Relaxed structures from a DFT study of an O vacancy holding one H in amorphous In-Si oxide (In:Si = 5:1)

They can include metastable forms and reference structures, such as a clean host or a free molecule. Learned potentials proposed many of the starting structures, and made any amorphous part.

A periodic cell (HIn50O94Si10, charge +1), relaxed in r2SCAN:
155
Lattice="12.6234 0 0 0 12.6234 0 0 0 12.6234" pbc="T T T"
O 11.853 8.159 0.122
Si 11.305 4.956 0.225
O 10.228 6.137 0.208
O 8.251 7.83 0.246
O 5.349 3.881 0.945
O 3.756 10.703 0.936
Si 5.365 10.897 0.914
O 2.645 4.928 1.015
In 3.173 6.956 1.083
O 3.622 1.464 1.154
O 6.29 9.602 1.297
In 8.488 9.647 1.286
O 10.696 10.209 1.397
O 11.024 1.09 1.609
O 6.181 6.361 1.601
O 11.62 4.367 1.672
O 0.906 10.252 1.663
In 12.237 11.968 1.673
O 7.832 0.878 1.769
In 8.905 6.446 1.779
Si 6.275 4.795 1.934
O 7.876 4.428 1.962
O 5.553 12.045 2.079
In 12.265 8.612 2.159
In 3.679 3.221 2.256
In 0.776 5.007 2.487
In 3.531 12.515 2.532
O 1.35 7.056 2.631
O 1.437 0.145 2.846
O 10.909 7.07 2.829
O 4.04 7.766 2.751
H 8.464 10.781 2.783
In 7.414 2.487 2.977
O 8.24 8.061 3.013
In 6.044 8.197 2.984
O 1.798 3.359 3.053
O 5.726 4.065 3.345
In 7.207 12.014 3.361
In 10.586 1.341 3.538
O 11.708 12.096 3.729
O 3.296 10.851 3.827
O 3.685 1.553 3.971
O 5.993 10.17 4.03
O 9.225 2.892 4.056
O 12.233 9.511 4.151
O 9.479 5.566 4.299
Si 11.008 6.315 4.257
In 2.838 7.354 4.316
In 1.133 11.145 4.274
In 1.52 1.794 4.38
O 12.19 5.22 4.364
O 6.682 1.172 4.51
O 9.148 12.592 4.489
O 6.445 6.796 4.599
In 10.429 10.776 4.609
Si 4.556 10.401 4.786
O 11.964 2.173 4.919
O 3.618 5.493 5.049
Si 9.16 4.133 5.112
In 8.279 7.55 5.17
In 5.807 5.039 5.417
O 4.183 8.925 5.405
O 10.992 7.324 5.531
O 9.037 9.546 5.521
O 1.083 0.198 5.74
In 4.811 1.361 5.743
O 1.757 3.53 5.787
O 7.68 4.088 5.752
O 4.711 11.671 5.813
O 1.806 7.414 6.036
In 0.129 8.597 6.007
O 4.517 3.47 6.145
Si 3.107 4.347 6.124
O 1.621 10.123 6.108
In 8.139 0.741 6.207
In 12.3 4.005 6.172
O 10.123 4.104 6.408
In 11.753 0.731 6.504
O 11.261 11.308 6.458
O 7.39 11.416 6.556
O 6.917 8.836 6.738
Si 8.055 9.979 6.777
O 8.685 6.759 7.077
O 3.348 0.987 7.253
O 6.38 1.112 7.29
In 3.289 8.683 7.256
In 2.191 11.831 7.265
O 9.819 0.916 7.442
O 12.347 5.657 7.464
O 2.933 4.939 7.643
O 12.393 2.425 7.656
O 6.38 5.475 7.666
In 10.681 6.857 7.811
In 5.564 11.628 7.784
In 8.414 4.691 7.935
O 11.811 8.671 7.928
O 8.865 9.977 8.187
O 3.66 10.611 8.164
In 6.739 7.525 8.307
In 10.888 10.532 8.321
O 4.639 7.431 8.589
O 0.621 11.142 8.609
O 2.067 7.834 8.702
In 1.248 5.835 8.787
In 4.647 5.17 8.853
In 3.462 1.787 9.163
Si 0.226 2.446 9.214
O 8.392 2.978 9.19
O 5.088 3.124 9.259
O 9.7 5.79 9.325
O 1.419 1.315 9.423
In 6.646 1.624 9.35
O 6.076 10.311 9.375
O 4.908 0.29 9.524
In 0.814 9.193 9.507
In 9.744 0.899 9.578
O 0.726 3.892 9.709
O 10.839 11.685 10.042
O 7.885 12.584 9.967
O 11.676 1.718 10.094
In 7.958 10.142 10.243
O 2.674 5.683 10.329
O 0.026 7.304 10.304
O 7.332 7.891 10.256
In 0.387 12.223 10.389
In 3.553 7.606 10.466
O 9.874 8.95 10.469
In 4.379 11.13 10.496
O 2.959 9.588 10.684
O 5.309 5.448 10.815
In 9.243 6.986 11.024
O 3.257 2.699 11.185
O 0.234 10.209 11.25
In 8.651 3.499 11.287
O 2.499 12.085 11.325
O 6.819 2.217 11.485
In 5.177 3.498 11.507
In 1.83 4.29 11.643
O 9.447 1.519 11.667
O 7.928 5.352 11.691
O 10.734 3.844 11.83
Si 0.263 7.275 11.898
In 10.838 10.078 11.885
In 6.412 6.853 11.998
O 5.855 11.541 12.113
O 8.659 10.91 12.162
In 7.728 0.317 12.253
O 0.119 5.661 12.312
O 4.539 7.698 12.29
O 1.768 7.776 12.318
O 0.099 0.153 12.391
In 2.158 1.226 12.38
In 11.463 1.929 12.391
In 2.024 10.17 12.5
O 0.787 2.768 12.551

A periodic cell (HIn50O94Si10, charge +1), relaxed in HSE06:
155
Lattice="12.6234 0 0 0 12.6234 0 0 0 12.6234" pbc="T T T"
O 11.859 8.162 0.127
Si 11.296 4.974 0.243
O 10.212 6.148 0.24
O 8.233 7.851 0.221
O 5.299 3.917 0.933
O 3.737 10.697 0.947
Si 5.34 10.907 0.931
O 2.606 4.925 1.013
In 3.145 6.943 1.085
O 3.571 1.462 1.179
In 8.469 9.666 1.248
O 6.276 9.618 1.302
O 10.671 10.22 1.36
O 11.042 1.113 1.624
O 6.304 6.333 1.604
O 0.871 10.26 1.627
O 7.801 0.856 1.75
O 11.653 4.388 1.676
In 8.831 6.456 1.746
In 12.227 11.978 1.668
O 7.868 4.337 1.934
Si 6.285 4.758 1.923
O 5.518 12.044 2.102
In 3.662 3.225 2.243
In 12.248 8.63 2.16
In 0.788 5.013 2.503
In 3.511 12.52 2.56
O 1.375 7.053 2.651
O 4.079 7.679 2.746
O 10.927 7.091 2.836
H 8.447 10.771 2.773
O 1.425 0.143 2.876
In 7.445 2.459 2.977
O 8.236 8.056 3.007
In 6.052 8.199 2.984
O 1.819 3.38 3.092
O 5.723 4.052 3.33
In 7.197 12.012 3.338
In 10.605 1.341 3.551
O 11.69 12.089 3.715
O 3.285 10.859 3.848
O 3.676 1.541 3.996
O 5.98 10.161 4.023
O 9.239 2.891 4.061
Si 11.02 6.32 4.247
O 12.225 9.53 4.153
O 9.494 5.569 4.287
In 2.864 7.343 4.316
In 1.109 11.172 4.297
In 1.53 1.803 4.402
O 12.194 5.22 4.366
O 6.693 1.16 4.502
O 9.147 12.592 4.484
O 6.447 6.802 4.608
In 10.425 10.792 4.632
Si 4.552 10.404 4.788
O 11.972 2.178 4.927
Si 9.173 4.143 5.103
O 3.634 5.497 5.075
In 8.278 7.548 5.161
In 5.816 5.029 5.389
O 4.176 8.931 5.408
O 11.025 7.318 5.528
O 9.041 9.543 5.529
O 7.693 4.109 5.737
O 1.071 0.217 5.761
In 4.812 1.351 5.752
O 1.766 3.541 5.809
O 4.737 11.667 5.813
O 1.831 7.444 6.027
In 0.143 8.592 5.987
O 4.528 3.467 6.139
Si 3.123 4.347 6.138
O 1.59 10.143 6.099
In 8.137 0.708 6.207
In 12.309 4.022 6.177
O 10.133 4.116 6.399
In 11.746 0.767 6.52
O 11.242 11.357 6.465
O 7.4 11.398 6.591
O 6.936 8.822 6.762
Si 8.07 9.964 6.796
O 8.71 6.752 7.047
O 3.354 0.958 7.264
O 6.381 1.096 7.282
In 3.305 8.67 7.261
In 2.191 11.817 7.262
O 9.805 0.946 7.441
O 12.366 5.663 7.478
O 12.393 2.444 7.662
O 2.956 4.938 7.656
O 6.398 5.472 7.667
In 10.695 6.86 7.788
In 5.56 11.619 7.792
In 8.433 4.705 7.924
O 11.815 8.683 7.907
O 3.665 10.592 8.138
O 8.891 9.966 8.197
In 6.735 7.502 8.302
In 10.904 10.543 8.303
O 4.642 7.416 8.601
O 0.64 11.137 8.619
O 2.077 7.843 8.711
In 4.673 5.15 8.844
In 1.268 5.835 8.794
In 3.453 1.758 9.169
Si 0.219 2.455 9.221
O 8.367 3.018 9.191
O 5.063 3.098 9.25
In 6.644 1.639 9.333
O 9.703 5.828 9.305
O 1.406 1.32 9.431
O 6.091 10.337 9.397
O 4.904 0.28 9.524
In 0.806 9.188 9.49
In 9.745 0.898 9.576
O 0.729 3.897 9.709
O 7.883 0.009 9.96
O 10.852 11.691 10.011
O 11.66 1.739 10.089
O 7.328 7.871 10.238
In 7.964 10.1 10.242
O 0.036 7.325 10.306
O 2.663 5.691 10.35
In 0.385 12.219 10.39
In 3.55 7.605 10.468
O 9.862 8.941 10.496
In 4.399 11.138 10.519
O 3.009 9.59 10.715
O 5.34 5.402 10.789
In 9.243 6.98 11.022
O 3.25 2.696 11.189
O 0.238 10.203 11.23
In 8.641 3.498 11.282
O 2.487 12.09 11.331
O 6.812 2.229 11.478
In 5.162 3.478 11.5
In 1.813 4.288 11.643
O 9.443 1.529 11.66
O 7.951 5.358 11.694
O 10.709 3.852 11.872
Si 0.265 7.284 11.897
In 10.855 10.056 11.88
In 6.414 6.82 11.974
O 8.63 10.916 12.13
O 5.827 11.563 12.138
In 7.725 0.321 12.227
O 0.096 5.671 12.292
O 4.536 7.609 12.291
O 1.764 7.783 12.328
O 0.074 0.153 12.382
In 2.148 1.227 12.372
In 11.452 1.937 12.394
O 0.778 2.756 12.524
In 2.019 10.179 12.491

A periodic cell (In50O95Si10), relaxed in r2SCAN:
155
Lattice="12.6234 0 0 0 12.6234 0 0 0 12.6234" pbc="T T T"
O 11.874 8.103 0.104
Si 11.31 4.922 0.209
O 10.224 6.091 0.205
O 8.242 7.812 0.29
O 5.383 3.83 0.949
O 3.761 10.672 0.935
Si 5.366 10.882 0.899
O 2.672 4.901 0.978
O 3.63 1.449 1.134
In 3.185 6.935 1.1
O 6.335 9.637 1.331
O 10.78 10.18 1.319
In 8.559 9.667 1.369
O 11.006 1.075 1.54
O 6.064 6.345 1.603
O 0.95 10.251 1.602
In 12.224 11.932 1.631
O 11.627 4.314 1.653
O 7.784 0.881 1.781
In 8.946 6.447 1.804
Si 6.269 4.792 1.932
O 7.875 4.487 1.951
O 5.513 12.061 2.044
In 12.31 8.608 2.116
In 3.694 3.207 2.227
In 0.772 4.99 2.481
In 3.498 12.488 2.511
O 1.357 7.027 2.589
O 1.445 0.183 2.831
O 10.929 7.072 2.824
O 4.002 7.783 2.784
In 7.423 2.484 2.983
O 8.222 8.022 3.027
In 6.027 8.181 2.973
O 1.849 3.391 3.081
O 8.729 10.896 3.065
O 5.744 4.051 3.348
In 7.051 11.957 3.404
In 10.695 1.49 3.451
O 11.73 12.117 3.656
O 3.241 10.85 3.84
O 9.254 3.005 3.923
O 3.736 1.543 3.951
O 5.904 10.132 4.011
O 12.258 9.524 4.053
O 9.491 5.615 4.33
Si 11.032 6.345 4.27
In 2.77 7.38 4.343
In 1.079 11.186 4.271
In 1.567 1.808 4.394
O 12.193 5.226 4.36
In 10.313 10.813 4.429
O 6.788 1.119 4.54
O 6.427 6.825 4.623
O 12.056 2.243 4.844
Si 4.492 10.382 4.794
O 9.714 0.4 4.987
Si 9.152 4.151 5.071
O 3.591 5.524 5.063
In 8.281 7.572 5.173
In 5.801 5.065 5.416
O 4.135 8.924 5.448
O 11.018 7.349 5.54
O 9.109 9.497 5.626
O 1.047 0.227 5.731
In 4.865 1.365 5.721
O 7.668 4.088 5.706
O 1.768 3.523 5.817
O 4.728 11.674 5.781
O 1.675 7.503 6.025
In 0.014 8.79 6.003
O 4.529 3.48 6.118
Si 3.113 4.353 6.122
O 1.639 10.18 6.128
In 12.287 3.972 6.169
In 11.609 0.639 6.294
In 8.224 0.716 6.345
O 11.415 11.084 6.259
O 10.096 4.025 6.376
O 7.41 11.401 6.46
O 6.903 8.856 6.77
Si 8.071 9.972 6.797
O 8.681 6.742 7.066
O 3.391 1.005 7.205
O 6.433 1.107 7.305
In 3.169 8.743 7.268
In 2.134 11.904 7.291
O 12.295 5.607 7.483
O 12.278 2.337 7.599
O 2.943 4.945 7.638
O 9.931 0.421 7.682
O 6.366 5.49 7.67
In 5.56 11.608 7.747
In 10.666 6.877 7.812
In 8.403 4.703 7.92
O 11.704 8.729 7.946
O 8.838 10.047 8.231
O 3.63 10.669 8.162
In 10.829 10.735 8.195
In 6.675 7.553 8.326
O 4.582 7.431 8.599
O 0.547 11.138 8.579
O 2.006 7.848 8.731
In 1.232 5.807 8.754
In 4.637 5.183 8.87
In 3.478 1.795 9.126
Si 0.226 2.36 9.119
O 8.405 2.953 9.148
O 1.439 1.232 9.268
O 5.108 3.131 9.251
O 9.682 5.782 9.321
O 6.088 10.31 9.337
In 6.662 1.606 9.377
In 0.623 9.137 9.446
O 4.922 0.296 9.494
O 0.764 3.796 9.624
In 9.777 0.796 9.719
O 7.868 12.565 10.048
O 11.743 1.637 10.102
O 10.85 11.579 10.129
O 2.655 5.657 10.292
O 12.593 7.222 10.284
O 7.285 7.885 10.277
In 7.946 10.128 10.284
In 0.416 12.179 10.382
In 3.507 7.599 10.484
O 9.819 8.894 10.507
In 4.396 11.132 10.46
O 3.033 9.591 10.693
O 5.269 5.447 10.847
In 9.214 6.958 11.04
O 3.264 2.668 11.153
In 8.665 3.495 11.249
O 0.266 10.152 11.224
O 2.51 12.085 11.284
O 6.835 2.222 11.485
In 5.183 3.488 11.504
In 1.84 4.261 11.605
O 9.457 1.525 11.702
O 7.901 5.331 11.658
O 10.756 3.828 11.785
In 10.842 10.053 11.839
Si 0.269 7.221 11.87
In 6.397 6.855 12.022
O 5.846 11.523 12.096
O 8.643 10.9 12.203
In 7.725 0.303 12.304
O 0.131 5.611 12.304
O 1.786 7.708 12.252
O 4.527 7.704 12.304
O 0.136 0.138 12.376
In 2.171 1.201 12.369
In 11.508 1.925 12.359
In 2.054 10.139 12.458
O 0.817 2.759 12.551

A periodic cell (In50O95Si10), relaxed in HSE06:
155
Lattice="12.6234 0 0 0 12.6234 0 0 0 12.6234" pbc="T T T"
O 11.895 8.107 0.113
Si 11.313 4.939 0.208
O 10.227 6.108 0.21
O 8.231 7.819 0.29
O 3.745 10.669 0.948
Si 5.344 10.894 0.915
O 5.356 3.827 0.958
O 2.652 4.896 0.974
In 3.174 6.921 1.099
O 3.572 1.433 1.155
O 6.326 9.658 1.338
In 8.547 9.679 1.346
O 10.761 10.19 1.286
O 11.032 1.105 1.557
O 11.658 4.341 1.644
O 6.1 6.322 1.603
O 0.919 10.258 1.564
In 12.212 11.938 1.628
O 7.751 0.878 1.76
In 8.925 6.449 1.786
O 7.883 4.458 1.922
Si 6.281 4.768 1.929
In 12.306 8.622 2.12
O 5.479 12.064 2.064
In 3.667 3.2 2.201
In 0.781 4.993 2.497
In 3.475 12.486 2.54
O 1.376 7.019 2.605
O 10.938 7.082 2.822
O 4.021 7.745 2.775
O 1.431 0.173 2.869
In 7.44 2.467 2.985
O 8.212 8.002 3.026
In 6.032 8.177 2.967
O 1.859 3.399 3.099
O 8.712 10.88 3.063
O 5.784 4.031 3.348
In 7.042 11.954 3.377
In 10.708 1.492 3.467
O 11.704 12.106 3.64
O 9.253 3.004 3.931
O 3.227 10.857 3.867
O 3.723 1.533 3.971
O 5.89 10.127 4.002
O 12.265 9.536 4.056
O 9.504 5.613 4.316
Si 11.038 6.341 4.256
In 2.805 7.365 4.341
In 1.048 11.206 4.302
In 1.572 1.811 4.41
O 12.195 5.221 4.355
In 10.286 10.84 4.443
O 6.792 1.098 4.53
O 6.416 6.831 4.633
Si 4.49 10.385 4.798
O 12.062 2.24 4.855
O 9.702 0.41 4.981
Si 9.166 4.16 5.071
O 3.611 5.518 5.073
In 8.266 7.571 5.168
In 5.815 5.055 5.399
O 11.052 7.34 5.526
O 4.132 8.932 5.457
O 9.101 9.496 5.629
In 4.86 1.352 5.726
O 7.687 4.111 5.717
O 1.033 0.236 5.751
O 1.78 3.531 5.824
O 4.749 11.669 5.786
O 1.711 7.513 6.012
In 0.038 8.752 5.974
O 4.542 3.476 6.113
Si 3.131 4.351 6.127
O 1.608 10.181 6.133
In 12.297 3.981 6.172
In 8.213 0.691 6.342
In 11.595 0.67 6.315
O 11.38 11.139 6.264
O 10.117 4.034 6.365
O 7.412 11.383 6.507
O 6.928 8.833 6.802
Si 8.082 9.957 6.82
O 8.719 6.721 7.02
O 3.392 0.979 7.215
O 6.43 1.097 7.297
In 3.167 8.746 7.268
In 2.131 11.89 7.287
O 12.322 5.616 7.483
O 12.292 2.349 7.605
O 2.964 4.944 7.642
O 9.907 0.487 7.679
O 6.373 5.509 7.681
In 10.68 6.867 7.78
In 5.554 11.606 7.756
In 8.406 4.73 7.914
O 11.712 8.727 7.913
O 3.63 10.659 8.146
O 8.863 10.038 8.243
In 10.844 10.723 8.181
In 6.642 7.552 8.347
O 4.57 7.42 8.62
O 0.557 11.138 8.585
O 2.007 7.863 8.735
In 1.252 5.807 8.755
In 4.653 5.167 8.872
In 3.476 1.771 9.13
Si 0.225 2.367 9.128
O 8.367 3.01 9.149
O 5.084 3.11 9.244
O 1.438 1.244 9.289
O 9.683 5.824 9.3
In 6.664 1.625 9.359
In 0.604 9.132 9.423
O 6.104 10.33 9.353
O 4.924 0.29 9.495
O 0.764 3.803 9.625
In 9.783 0.777 9.722
O 7.865 12.604 10.044
O 11.735 1.643 10.096
O 10.857 11.569 10.103
O 2.651 5.661 10.301
O 12.603 7.243 10.285
O 7.28 7.877 10.276
In 7.952 10.106 10.287
In 0.415 12.177 10.38
In 3.497 7.603 10.489
O 9.809 8.893 10.536
In 4.42 11.141 10.481
O 3.094 9.596 10.736
O 5.301 5.401 10.831
In 9.214 6.957 11.035
O 3.265 2.667 11.162
In 8.66 3.497 11.237
O 0.274 10.144 11.2
O 2.497 12.088 11.286
O 6.833 2.233 11.475
In 5.176 3.468 11.507
In 1.832 4.259 11.6
O 9.457 1.532 11.688
O 7.926 5.338 11.656
O 10.739 3.832 11.812
In 10.863 10.039 11.832
Si 0.278 7.229 11.867
In 6.401 6.821 12.014
O 5.821 11.547 12.12
O 8.614 10.908 12.184
In 7.72 0.313 12.284
O 0.124 5.618 12.275
O 4.526 7.625 12.297
O 1.794 7.708 12.255
O 0.112 0.135 12.368
In 2.159 1.201 12.352
In 11.499 1.931 12.36
In 2.051 10.154 12.448
O 0.811 2.748 12.518

A periodic cell (HIn50O94Si10, charge -1), relaxed in r2SCAN:
155
Lattice="12.6234 0 0 0 12.6234 0 0 0 12.6234" pbc="T T T"
Si 11.297 4.924 0.225
O 10.239 6.119 0.199
O 11.893 8.152 0.243
O 8.213 7.822 0.303
O 3.006 4.772 0.749
Si 5.355 10.94 0.908
O 5.602 3.697 1
O 3.739 10.802 0.967
O 3.679 1.46 1.101
In 3.22 6.826 1.16
O 6.246 9.616 1.275
In 8.452 9.703 1.347
O 10.639 10.306 1.306
O 11.06 1.124 1.582
O 5.923 6.325 1.613
O 0.866 10.311 1.561
O 7.887 0.951 1.702
O 11.515 4.242 1.662
In 12.31 12.043 1.679
In 8.982 6.515 1.823
O 7.928 4.644 2.027
Si 6.315 4.814 1.968
O 5.614 12.068 2.079
In 3.717 3.241 2.161
In 12.116 8.796 2.237
In 3.589 12.542 2.527
In 0.611 4.893 2.602
O 1.488 6.723 2.556
O 1.506 0.195 2.835
O 10.958 6.993 2.822
O 3.898 7.879 2.808
In 7.331 2.447 2.964
O 1.82 3.326 2.955
O 8.181 8.123 3.008
In 5.926 8.194 2.973
In 7.342 11.837 3.255
In 10.649 1.602 3.444
O 5.772 4.074 3.379
H 10.668 9.326 3.587
O 11.824 11.941 3.703
O 3.772 1.599 3.937
O 3.343 10.922 3.863
O 9.162 3.025 3.952
O 0.649 9.068 4.006
O 5.95 10.083 4.046
Si 10.998 6.366 4.316
In 2.538 7.523 4.321
In 1.226 11.128 4.273
In 1.598 1.812 4.374
O 12.116 5.202 4.436
O 9.456 5.662 4.386
In 10.16 10.838 4.376
O 6.833 1.036 4.492
O 6.412 6.843 4.587
O 12.062 2.226 4.815
Si 4.558 10.394 4.836
O 9.759 0.379 4.937
Si 9.093 4.187 5.093
O 3.543 5.593 5.058
In 8.212 7.632 5.169
In 5.735 5.12 5.412
O 11.034 7.428 5.53
O 4.101 8.97 5.492
O 8.942 9.566 5.628
O 1.087 0.22 5.719
In 4.907 1.372 5.7
O 1.736 3.563 5.75
O 7.621 4.158 5.751
O 4.785 11.686 5.826
In 0.048 8.848 6.041
O 4.492 3.506 6.08
Si 3.085 4.395 6.082
In 11.658 0.538 6.206
In 12.246 3.934 6.209
O 1.687 7.488 6.192
O 11.412 10.922 6.176
In 8.216 0.708 6.281
O 1.683 10.226 6.253
O 10.06 4.008 6.374
O 7.398 11.447 6.661
O 6.809 8.888 6.845
Si 7.997 9.977 6.883
O 8.66 6.774 7.033
O 3.421 1.025 7.189
O 6.468 1.221 7.261
In 3.131 8.778 7.318
In 2.125 11.955 7.366
O 12.241 5.585 7.514
O 9.986 0.335 7.622
O 12.274 2.282 7.563
O 2.913 4.93 7.624
O 6.313 5.547 7.692
In 10.627 6.891 7.793
In 5.537 11.646 7.801
In 8.341 4.75 7.91
O 11.67 8.717 7.976
In 10.812 10.751 8.165
O 8.849 9.963 8.269
O 3.616 10.72 8.257
In 6.59 7.586 8.387
O 0.471 11.14 8.587
In 1.238 5.845 8.697
O 4.514 7.448 8.656
O 1.963 7.896 8.835
In 4.584 5.203 8.897
In 3.489 1.828 9.104
Si 0.246 2.33 9.074
O 8.426 2.988 9.12
O 1.454 1.189 9.192
O 5.101 3.169 9.247
In 6.668 1.673 9.336
O 9.632 5.81 9.306
O 6.079 10.32 9.383
O 4.943 0.334 9.492
In 0.502 9.11 9.507
O 0.795 3.765 9.565
In 9.789 0.806 9.668
O 7.87 12.62 9.991
O 11.764 1.624 10.072
O 10.813 11.582 10.129
O 2.639 5.655 10.254
O 7.274 7.891 10.307
In 7.939 10.108 10.293
O 12.534 7.226 10.419
In 0.407 12.178 10.391
In 4.376 11.169 10.479
In 3.443 7.613 10.552
O 9.818 8.901 10.572
O 3.062 9.616 10.786
O 5.269 5.437 10.866
O 3.262 2.645 11.123
In 9.21 6.963 11.05
In 8.668 3.52 11.219
O 0.246 10.172 11.259
O 2.48 12.111 11.277
O 6.833 2.255 11.441
In 5.154 3.501 11.562
In 1.848 4.261 11.573
O 9.474 1.55 11.662
O 7.905 5.344 11.672
O 10.773 3.864 11.75
In 10.818 10.12 11.862
In 6.373 6.853 12.043
Si 0.257 7.24 12
O 5.817 11.595 12.106
In 7.699 0.348 12.242
O 8.571 10.934 12.182
In 11.497 1.949 12.34
O 1.798 7.699 12.315
O 4.506 7.687 12.335
O 0.111 0.179 12.37
In 2.175 1.215 12.378
O 0.154 5.613 12.431
O 0.811 2.777 12.531
In 2.048 10.126 12.508

A periodic cell (HIn50O94Si10, charge -1), relaxed in HSE06:
155
Lattice="12.6234 0 0 0 12.6234 0 0 0 12.6234" pbc="T T T"
Si 11.303 4.956 0.207
O 10.245 6.149 0.171
O 8.162 7.772 0.287
O 11.926 8.167 0.272
O 3.01 4.756 0.707
Si 5.334 10.956 0.93
O 5.568 3.665 1.049
O 3.721 10.804 1.001
O 3.62 1.417 1.102
In 3.253 6.8 1.167
O 6.24 9.638 1.286
In 8.41 9.653 1.266
O 10.508 10.221 1.276
O 0.783 10.363 1.498
O 11.122 1.206 1.612
O 11.53 4.286 1.645
O 5.883 6.281 1.631
O 7.866 0.95 1.691
In 12.398 12.165 1.707
In 8.988 6.514 1.804
O 7.95 4.665 1.926
Si 6.34 4.788 1.978
In 3.654 3.217 2.082
O 5.604 12.066 2.112
In 12.013 8.893 2.244
In 0.61 4.875 2.615
O 1.6 6.624 2.602
In 3.586 12.533 2.559
O 10.949 7.007 2.813
O 3.919 7.886 2.804
O 1.515 0.194 2.886
In 7.321 2.401 2.988
O 1.817 3.309 2.96
O 8.163 8.113 2.983
In 5.935 8.181 2.979
In 7.324 11.809 3.297
O 5.914 4.052 3.418
In 10.644 1.645 3.465
H 10.608 9.339 3.611
O 11.798 11.927 3.671
O 9.138 3.049 3.943
O 3.321 10.932 3.904
O 3.773 1.586 3.954
O 0.603 9.105 3.971
O 5.925 10.069 4.045
Si 10.999 6.361 4.293
In 2.598 7.468 4.322
In 1.193 11.132 4.302
In 1.621 1.816 4.406
O 12.112 5.197 4.419
O 9.462 5.662 4.372
In 10.109 10.882 4.36
O 6.832 1.017 4.519
O 6.417 6.848 4.606
O 12.088 2.23 4.813
Si 4.548 10.389 4.85
O 9.776 0.444 4.965
Si 9.109 4.197 5.101
O 3.599 5.585 5.083
In 8.217 7.634 5.158
In 5.777 5.107 5.418
O 11.065 7.417 5.507
O 4.102 8.974 5.521
O 8.948 9.55 5.643
O 1.074 0.219 5.733
In 4.909 1.355 5.711
O 1.765 3.578 5.748
O 7.659 4.176 5.805
O 4.805 11.675 5.839
In 0.054 8.822 5.997
O 4.523 3.495 6.083
Si 3.123 4.388 6.092
In 11.649 0.561 6.215
In 12.266 3.94 6.203
O 1.705 7.5 6.154
O 11.381 10.971 6.159
In 8.216 0.682 6.3
O 10.107 4.004 6.346
O 1.649 10.22 6.261
O 7.409 11.426 6.684
O 6.832 8.871 6.877
Si 8.014 9.96 6.903
O 8.712 6.745 6.975
O 3.41 1.008 7.188
O 6.47 1.194 7.268
In 3.105 8.789 7.315
In 2.12 11.942 7.363
O 12.278 5.595 7.499
O 9.983 0.35 7.641
O 12.3 2.288 7.559
O 2.941 4.923 7.63
O 6.317 5.582 7.718
In 10.649 6.883 7.745
In 5.54 11.635 7.811
In 8.338 4.791 7.922
O 11.671 8.724 7.936
In 10.819 10.765 8.136
O 3.61 10.713 8.249
O 8.87 9.967 8.284
In 6.524 7.612 8.415
O 0.469 11.15 8.587
In 1.264 5.844 8.682
O 4.479 7.436 8.686
O 1.945 7.912 8.826
In 4.598 5.19 8.913
In 3.496 1.809 9.096
Si 0.248 2.334 9.077
O 8.389 3.04 9.119
O 1.459 1.204 9.22
O 5.086 3.151 9.234
In 6.669 1.692 9.326
O 9.657 5.85 9.272
O 6.088 10.33 9.395
O 4.941 0.323 9.487
In 0.468 9.107 9.481
O 0.792 3.771 9.561
In 9.795 0.773 9.689
O 7.864 0.044 9.995
O 11.756 1.627 10.058
O 10.819 11.559 10.12
O 2.63 5.667 10.25
O 7.261 7.881 10.301
In 7.942 10.077 10.294
O 12.545 7.265 10.44
In 0.398 12.172 10.388
In 4.386 11.174 10.49
In 3.417 7.621 10.565
O 9.792 8.896 10.618
O 3.109 9.619 10.837
O 5.271 5.383 10.875
In 9.202 6.95 11.022
O 3.274 2.645 11.118
In 8.669 3.509 11.208
O 0.25 10.165 11.235
O 2.462 12.101 11.272
O 6.831 2.26 11.443
In 5.154 3.474 11.584
In 1.846 4.264 11.553
O 7.915 5.336 11.603
O 9.48 1.557 11.66
O 10.767 3.877 11.759
In 10.846 10.096 11.865
In 6.372 6.802 12.032
Si 0.276 7.261 12.015
O 5.772 11.623 12.131
In 7.687 0.355 12.239
O 8.509 10.943 12.157
In 2.175 1.218 12.321
In 11.496 1.973 12.332
O 4.514 7.624 12.32
O 1.816 7.703 12.34
O 0.09 0.198 12.353
O 0.161 5.628 12.41
O 0.821 2.773 12.497
In 2.038 10.138 12.512
